Relaxed crystal structures

ZrAs (P213), relaxed in r2SCAN:
{"group": "P2_13", "cell": {"a": 5.361}, "sites": [["Zr", "4a", 0.101, 0.101, 0.101], ["As", "4a", 0.4117, 0.4117, 0.4117]]}
